Relaxed structures from a DFT study of interstitial H near the interface of Si3N4 on the polar faces of Al0.25Ga0.75N

They can include metastable forms and reference structures, such as a clean host or a free molecule. Learned potentials proposed many of the starting structures, and made any amorphous part.

A periodic cell (Al40Ga110H43N292Si100, charge -1), relaxed in HSE06:
585
Lattice="11.0371 11.4701 0 -11.9201 11.4701 0 -0.3003 -0.2072 23.7841" pbc="T T T"
H -4.195 10.328 0.021
H 7.295 10.321 0.015
N 0.041 6.636 0.535
N -1.719 12.673 0.475
N 9.758 12.672 0.473
N -0.402 18.1 0.536
N -2.303 4.411 0.677
N -2.745 15.883 0.67
N 0.752 3.526 0.838
N 2.125 8.904 0.844
N -0.914 9.685 0.827
N -7.165 11.08 0.777
N 4.308 11.075 0.765
N -4.924 13.454 0.801
N 6.551 13.452 0.799
N -8.083 14.192 0.83
N 3.392 14.184 0.829
N 0.311 14.991 0.836
N -5.826 16.501 0.755
N 5.65 16.498 0.763
N 1.685 20.372 0.844
N -1.355 21.153 0.824
N -3.172 7.375 0.917
N -6.233 8.044 0.912
N 5.246 8.044 0.91
N -3.612 18.846 0.914
N 3.102 5.811 0.961
N -4.006 10.424 1.007
N 7.473 10.423 1.002
N -10.28 11.889 0.957
N 1.197 11.888 0.959
N 2.66 17.277 0.962
Ga -3.172 13.972 1.241
Ga 8.303 13.97 1.241
Ga -1.338 7.861 1.333
Al -2.226 10.973 1.318
Al 9.253 10.971 1.316
Ga -1.778 19.33 1.332
Al 0.408 1.681 1.354
Ga -0.526 4.876 1.392
Ga -3.644 5.576 1.439
Al 4.768 6.271 1.448
Ga 1.789 7.054 1.372
Al 0.84 10.192 1.424
Ga -5.378 11.749 1.427
Ga 6.098 11.746 1.419
Ga -8.553 12.369 1.43
Ga 2.925 12.364 1.433
Al -0.034 13.15 1.358
Ga -6.228 14.667 1.392
Ga 5.247 14.663 1.395
Ga -0.967 16.343 1.391
Ga -4.083 17.047 1.437
Ga 1.348 18.522 1.372
Al 0.4 21.662 1.421
Ga 2.582 4.098 1.454
Ga -4.489 8.635 1.542
Ga 6.99 8.634 1.54
Ga -7.575 9.332 1.494
Ga 3.903 9.331 1.494
Ga 2.139 15.564 1.454
Al 4.324 17.74 1.451
N -2.687 2.518 3.248
N -2.25 10.941 3.235
N 9.228 10.939 3.231
N 0.358 1.76 3.268
N -0.515 4.851 3.305
N -1.377 7.845 3.292
N 0.862 10.078 3.33
N -0.083 13.229 3.273
N -3.125 13.99 3.251
N -0.956 16.318 3.305
N -1.817 19.313 3.291
N 0.42 21.548 3.327
N 2.577 4.059 3.401
N -3.653 5.55 3.363
N -6.651 6.331 3.371
N 4.83 6.332 3.369
N 1.734 7.117 3.367
N -4.529 8.617 3.45
N 6.95 8.616 3.447
N -7.58 9.324 3.418
N 3.899 9.323 3.418
N -5.39 11.68 3.373
N 6.086 11.677 3.367
N -8.424 12.429 3.377
N 3.054 12.427 3.38
N -6.255 14.797 3.352
N 5.22 14.794 3.354
N 2.134 15.526 3.402
N -4.092 17.02 3.361
N 1.292 18.584 3.368
Ga -1.381 1.245 3.937
Ga -2.277 4.289 3.948
Al 3.044 5.834 3.914
Ga -0.932 9.65 3.932
Ga -10.232 11.92 3.91
Ga 1.247 11.919 3.916
Ga -1.822 12.716 3.942
Ga -4.92 13.488 3.927
Ga 6.557 13.485 3.927
Al 2.601 17.3 3.917
Ga -1.373 21.12 3.929
Ga 0.804 3.525 3.959
Ga -0.032 6.612 3.989
Ga -3.148 7.344 3.977
Al -6.261 8.08 4.012
Al 5.218 8.081 4.013
Al 2.141 8.856 3.997
Ga -4.024 10.437 3.971
Ga 7.454 10.437 3.968
Ga -7.132 11.147 4.031
Ga 4.347 11.145 4.035
Ga -8.013 14.229 3.982
Ga 3.463 14.227 3.988
Ga 0.362 14.994 3.965
Ga -2.716 15.76 3.951
Al -5.829 16.53 3.972
Al 5.647 16.528 3.974
Ga -0.475 18.079 3.989
Ga -3.589 18.815 3.976
Al 1.698 20.326 3.994
N 3.002 5.85 5.84
N 2.559 17.313 5.843
N -1.383 1.23 5.885
N 0.775 3.55 5.912
N -2.23 4.301 5.895
N -0.031 6.565 5.936
N -3.144 7.362 5.912
N -6.285 8.129 5.89
N 5.195 8.132 5.891
N -9.314 8.853 5.894
N 2.166 8.855 5.897
N -0.944 9.654 5.881
N -4.055 10.457 5.921
N 7.422 10.457 5.916
N -10.225 11.934 5.882
N 1.253 11.933 5.889
N -1.824 12.7 5.894
N -4.93 13.432 5.899
N 6.547 13.429 5.898
N -8.021 14.224 5.921
N 3.454 14.222 5.928
N 0.333 15.017 5.919
N -2.668 15.773 5.9
N -5.811 16.516 5.857
N 5.665 16.514 5.858
N -0.473 18.029 5.937
N -3.586 18.832 5.911
N -1.387 21.123 5.877
N -7.108 11.132 5.979
N 4.37 11.131 5.983
Ga 0.382 1.741 6.548
Ga -2.716 2.498 6.516
Ga 2.574 4.057 6.509
Al -0.499 4.808 6.513
Ga -3.606 5.559 6.499
Ga -6.705 6.321 6.517
Ga 4.776 6.323 6.516
Al 1.723 7.096 6.489
Ga -1.366 7.877 6.533
Ga -4.503 8.645 6.507
Ga 6.978 8.648 6.509
Al -7.582 9.366 6.517
Al 3.897 9.366 6.524
Ga -10.649 10.149 6.542
Ga 0.832 10.148 6.547
Ga -2.268 10.919 6.546
Ga 9.209 10.921 6.542
Al -5.371 11.686 6.531
Al 6.108 11.685 6.535
Ga -3.158 13.972 6.516
Ga -6.25 14.732 6.533
Ga 5.229 14.729 6.535
Ga 2.129 15.524 6.523
Al -0.937 16.274 6.526
Ga -4.046 17.031 6.501
Al 1.281 18.563 6.486
Ga -1.807 19.344 6.532
Ga -8.466 12.438 6.554
Ga 3.013 12.436 6.564
Ga -0.056 13.21 6.557
N -0.497 4.804 8.4
N -3.655 5.555 8.432
N 1.726 7.097 8.379
N -4.535 8.628 8.45
N -7.553 9.332 8.403
N 3.924 9.329 8.412
N -5.383 11.689 8.434
N 6.096 11.688 8.434
N -0.929 16.263 8.422
N -4.093 17.024 8.435
N 1.284 18.561 8.372
N 0.413 1.71 8.511
N -2.72 2.5 8.456
N 2.62 4.016 8.462
N -6.654 6.317 8.476
N 4.829 6.317 8.475
N -1.377 7.915 8.472
N 6.948 8.63 8.45
N -10.636 10.192 8.509
N 0.844 10.19 8.517
N -2.269 10.918 8.497
N 9.207 10.921 8.485
N -8.494 12.476 8.512
N 2.98 12.472 8.522
N -0.027 13.173 8.525
N -3.164 13.976 8.457
N -6.287 14.756 8.49
N 5.19 14.754 8.49
N 2.17 15.48 8.482
N -1.816 19.377 8.468
Ga -2.281 4.308 9.029
Ga -0.042 6.607 9.024
Ga -3.168 7.36 9.019
Al -6.259 8.092 9.033
Al 5.226 8.092 9.033
Ga -2.721 15.784 9.036
Ga -0.478 18.078 9.031
Ga -3.606 18.832 9.021
Ga -1.389 1.232 9.127
Ga 0.843 3.536 9.094
Al -5.375 5.033 9.055
Ga 3.023 5.817 9.091
Ga -9.323 8.855 9.09
Ga 2.156 8.859 9.11
Ga -4.055 10.41 9.089
Ga 7.431 10.415 9.104
Ga -7.17 11.135 9.06
Ga 4.314 11.136 9.068
Al -10.205 11.933 9.143
Ga -1.834 12.709 9.113
Ga -4.94 13.47 9.097
Ga 6.541 13.467 9.101
Al -8.024 14.232 9.097
Al 3.457 14.228 9.105
Ga 0.402 14.988 9.133
Al -5.813 16.504 9.057
Ga 2.577 17.288 9.097
Ga -0.921 9.695 9.193
Al 1.274 11.924 9.164
Ga -1.375 21.168 9.187
N -2.286 4.312 10.948
N -5.356 5.001 10.946
N -0.024 6.651 10.946
N -3.141 7.383 10.925
N -6.273 8.09 10.921
N 5.212 8.082 10.92
N -3.578 18.848 10.928
N 2.965 5.845 11.039
N -9.293 8.799 11.045
N -7.216 11.05 10.998
N 4.261 11.048 11.001
N -8.023 14.238 10.995
N 3.459 14.234 11.001
N -2.723 15.786 10.961
N -5.791 16.468 10.952
N 2.519 17.314 11.044
N -0.452 18.114 10.957
N -1.391 1.299 11.066
N 0.826 3.543 11.056
N 2.177 8.808 11.076
N -4.054 10.412 11.051
N 7.431 10.413 11.055
N -10.235 11.938 11.054
N 1.234 11.92 11.078
N -1.857 12.769 11.056
N -4.884 13.449 11.068
N 6.597 13.45 11.066
N 0.377 14.967 11.128
N -0.927 9.757 11.211
N -1.382 21.218 11.172
Ga -0.515 4.87 11.521
Ga -0.947 16.34 11.532
Al 0.374 1.764 11.596
Al -2.686 2.572 11.593
Ga -3.62 5.616 11.581
Ga -6.699 6.273 11.563
Ga 4.781 6.269 11.563
Ga -1.387 7.902 11.608
Ga -4.502 8.595 11.571
Ga 6.985 8.604 11.566
Al -7.562 9.27 11.609
Al 3.929 9.267 11.604
Ga -5.463 11.637 11.601
Ga 6.026 11.637 11.617
Al -0.09 13.178 11.645
Al -3.138 14.053 11.588
Ga -6.259 14.694 11.635
Ga 5.227 14.695 11.636
Ga -4.06 17.094 11.592
Ga -1.82 19.38 11.597
Al 1.665 7.074 11.675
Ga -8.454 12.437 11.689
Ga 3.025 12.432 11.706
Al 1.234 18.557 11.695
Ga 2.589 4.058 11.778
Ga -10.555 10.111 11.776
Ga -2.354 11.03 11.756
Ga 2.165 15.526 11.783
Ga 0.941 10.118 11.864
Ga 9.121 11.048 11.873
H 0.418 1.889 13.157
H -11.827 11.327 13.242
H -0.205 12.984 13.224
H -8.222 12.58 13.279
H 3.171 12.585 13.282
N -2.546 2.958 13.39
N -0.692 5.201 13.447
N -5.845 11.471 13.432
N 5.575 11.473 13.434
N -2.987 14.424 13.396
N -3.411 5.772 13.491
N -6.479 6.11 13.46
N 4.995 6.079 13.464
N 1.382 7.157 13.545
N -1.498 7.815 13.5
N -4.513 8.28 13.457
N 6.972 8.261 13.452
N -1.112 16.684 13.46
N -3.827 17.253 13.506
N -1.92 19.307 13.499
N -7.433 8.714 13.57
N 4.055 8.673 13.555
N 0.956 18.685 13.572
N 2.919 4.243 13.665
N -9.898 9.885 13.747
N 8.488 11.532 13.714
N -6.379 14.581 13.727
N 5.116 14.609 13.73
N 2.502 15.754 13.661
N 1.57 9.832 13.814
N -2.916 11.482 13.811
H -0.033 4.538 13.887
Si -2.341 4.567 13.936
H -7.194 9.649 13.939
H 4.273 9.609 13.936
Si -2.759 16.045 13.938
H -0.449 16.02 13.885
Si -3.097 7.408 14.007
Si -6.011 7.623 14.048
Si 5.485 7.591 14.043
H -5.413 14.827 13.963
H 6.088 14.849 13.95
Si -3.516 18.897 14.009
Si -0.225 6.834 14.113
Si -0.643 18.332 14.12
Si -7.402 16.09 14.207
Si 4.107 16.123 14.216
H 0.397 2.707 14.294
Si 2.379 8.343 14.31
H 0.01 14.122 14.31
Si -10.979 10.946 14.398
H -2.177 10.988 14.36
Si 6.957 11.197 14.433
Si 1.917 19.914 14.355
Si -4.538 11.189 14.494
Si -6.365 12.788 14.47
Si 5.169 12.81 14.471
Si 8.381 13.13 14.501
Si -3.102 13.2 14.577
N 0.507 3.417 15.032
N 0.113 14.861 15.014
Si 2.149 3.85 15.14
Si 0.896 10.607 15.108
N -4.686 12.853 15.149
Si 1.733 15.378 15.127
N 6.794 12.856 15.153
H -2.113 21.667 15.31
N -10.548 12.281 15.363
N 1.076 12.278 15.385
N -0.808 10.651 15.531
N -2.299 4.344 15.605
N -2.709 15.801 15.605
N -1.219 22.058 15.59
N -3.027 7.842 15.716
N -8.626 14.095 15.711
N 2.92 14.212 15.712
N -3.421 19.388 15.714
N -1.439 1.831 15.77
N 5.7 7.636 15.756
N -5.813 7.656 15.759
N -4.883 10.174 15.797
N 6.576 10.183 15.761
N -7.296 11.883 15.786
N 4.203 11.944 15.785
N -1.83 13.314 15.771
N -0.393 6.781 15.867
N -7.263 16.224 15.934
N -0.813 18.274 15.87
Si -0.91 3.455 16.03
N 2.808 8.044 16.001
Si -1.302 14.934 16.029
N 4.258 16.301 15.95
N -8.707 8.147 16.052
Si -0.548 12.279 16.134
Si 2.576 12.651 16.149
Si -0.174 0.831 16.21
H -2.437 5.143 16.205
Si -9.013 12.501 16.182
H -2.848 16.603 16.204
N 1.939 5.23 16.258
Si -4.455 8.58 16.298
Si 7.034 8.608 16.276
N 1.51 16.732 16.252
Si -1.679 7.578 16.746
Si 4.375 7.92 16.74
N 1.285 10.023 16.746
Si -7.129 7.937 16.757
Si -6.205 10.85 16.79
Si 5.272 10.865 16.759
Si -7.465 14.727 16.824
Si 4.09 14.809 16.841
Si -2.071 19.099 16.755
H -5.542 13.506 16.919
H 5.967 13.52 16.912
Si 3.438 5.366 17.048
Si 0.482 5.73 17.002
Si 0.06 17.233 17.012
Si -0.366 10.198 17.148
N -9.941 10.381 17.091
Si 3 16.859 17.062
Si -0.526 21.71 17.236
Si 2.514 9.16 17.435
N 4.248 9.567 17.372
N -0.439 4.202 17.477
Si -8.898 9.245 17.549
N -7.152 9.543 17.461
N -0.851 15.695 17.469
N -6.271 13.795 17.575
N 5.25 13.829 17.578
H -4.676 6.055 17.708
H -5.091 17.539 17.681
N -1.178 8.912 17.786
N 2.139 12.829 17.794
N -9.398 12.86 17.811
N -1.474 20.426 17.765
N -0.18 0.336 17.869
N -2.082 6.434 17.946
N 4.059 6.683 17.934
N -0.593 11.784 17.859
N -2.501 17.946 17.94
N -4.374 8.759 18.015
N 7.092 8.774 17.996
N -5.062 11.59 18.038
N 6.407 11.588 18.028
N 3.603 18.168 17.956
N 3.48 3.992 18.06
N 3.053 15.471 18.063
H 1.573 12.097 18.191
H -9.766 12.066 18.308
N 0.6 6.736 18.436
H -3.166 13.616 18.515
H 8.301 13.613 18.519
N 0.186 18.206 18.458
Si -3.971 17.485 18.636
Si -3.55 5.996 18.655
Si -4.105 10.355 18.734
Si 7.374 10.361 18.725
Si -9.276 14.216 18.81
Si 2.226 14.202 18.8
Si -1.425 3.888 18.918
Si -1.853 15.366 18.906
N -1.849 2.208 19.009
Si -6.012 12.743 19.002
Si 5.473 12.748 18.999
N -2.268 13.684 18.983
N -3.128 4.432 19.203
Si -0.913 6.513 19.225
N 2.11 8.841 19.176
N -3.56 15.915 19.182
Si -1.334 17.992 19.23
Si -1.128 0.685 19.29
N -9.301 8.799 19.268
Si -1.556 12.156 19.277
N -2.498 10.671 19.36
N 8.983 10.659 19.351
Si -1.368 9.296 19.484
Si -1.777 20.777 19.458
Si -4.974 8.122 19.572
Si 6.503 8.129 19.555
Si 4.272 6.279 19.657
Si 3.833 17.747 19.676
N 1.28 3.037 19.848
Si 1.601 7.262 19.777
N -6.939 11.412 19.82
N 4.54 11.412 19.806
N 0.847 14.498 19.825
Si 1.184 18.718 19.816
N -0.555 4.983 19.942
N -0.99 16.453 19.938
N -8.133 13.776 19.998
N 3.355 13.773 19.996
N -6.498 16.383 20.02
N 4.984 16.374 20.031
N 2.563 5.862 20.123
N -3.978 6.859 20.11
N -6.574 7.916 20.137
N 4.895 7.928 20.103
N 2.13 17.306 20.15
N -4.414 18.341 20.09
N -1.579 7.776 20.17
N -4.837 9.752 20.174
N 6.64 9.755 20.164
N -5.529 13.965 20.206
N 5.95 13.953 20.222
N -2.013 19.262 20.157
Si -4.377 4.054 20.294
Si -4.819 15.537 20.274
N -0.022 9.888 20.433
Si -9.739 10.051 20.442
Si 1.722 10.06 20.416
N -9.772 11.783 20.391
N 1.698 11.786 20.361
N -0.447 21.364 20.427
Si 1.116 4.664 20.476
Si 0.685 16.124 20.473
Si 4.787 9.744 20.642
Si -7.03 14.843 20.6
Si 4.451 14.837 20.611
Si -6.689 9.739 20.662
Si -8.142 12.214 20.667
Si 3.331 12.205 20.651
Si 1.131 1.596 20.918
Si 0.688 13.068 20.906
H -0.81 22.172 20.945
N -0.489 0.929 21.008
H -0.379 10.699 20.95
N -0.929 12.403 21.001
Si -2.783 7.375 21.32
H 0.15 8.221 21.344
Si -3.22 18.857 21.307
N 0.697 7.362 21.399
N 0.254 18.824 21.415
H -0.286 19.686 21.351
N -8.321 9.892 21.548
N 3.146 9.887 21.511
Si -4.208 10.091 21.768
Si 7.265 10.091 21.761
N -4.13 4.318 22.034
N -3.54 11.747 22.021
N 7.934 11.746 22.017
N -4.57 15.796 22.019
N 0.773 4.833 22.19
N -1.934 6.031 22.217
N -3.27 8.743 22.18
N 8.202 8.743 22.174
N 5.535 10.148 22.248
N 0.327 16.294 22.187
N -2.376 17.506 22.208
N -5.932 10.155 22.263
H -4.347 12.293 22.338
H 7.126 12.297 22.32
N -7.835 12.42 22.342
N 3.627 12.407 22.33
N -7.408 15.122 22.262
N 4.071 15.11 22.27
Si -1.666 1.254 22.378
N 1.67 2.298 22.405
N -1.368 3.034 22.385
H -6.013 6.136 22.392
H 5.474 6.146 22.387
Si -2.106 12.725 22.375
N 1.226 13.765 22.395
N -1.812 14.503 22.382
Si -0.169 6.242 22.494
Si -0.612 17.706 22.496
Si -2.52 4.405 22.687
Si -2.963 15.879 22.678
Si -7.411 10.836 22.812
Si 4.055 10.825 22.798
Si -6.152 16.224 22.782
Si 5.324 16.217 22.791
Si 0.37 3.351 22.898
Si -8.492 13.891 22.892
Si 2.982 13.88 22.891
Si -0.074 14.815 22.896
H 1.892 8.685 23.608
H -1.264 9.459 23.589
H 1.455 20.154 23.608
H -1.704 20.928 23.586
H -3.524 7.333 23.692
H -6.503 7.889 23.677
H 4.976 7.89 23.675
H -3.963 18.804 23.689
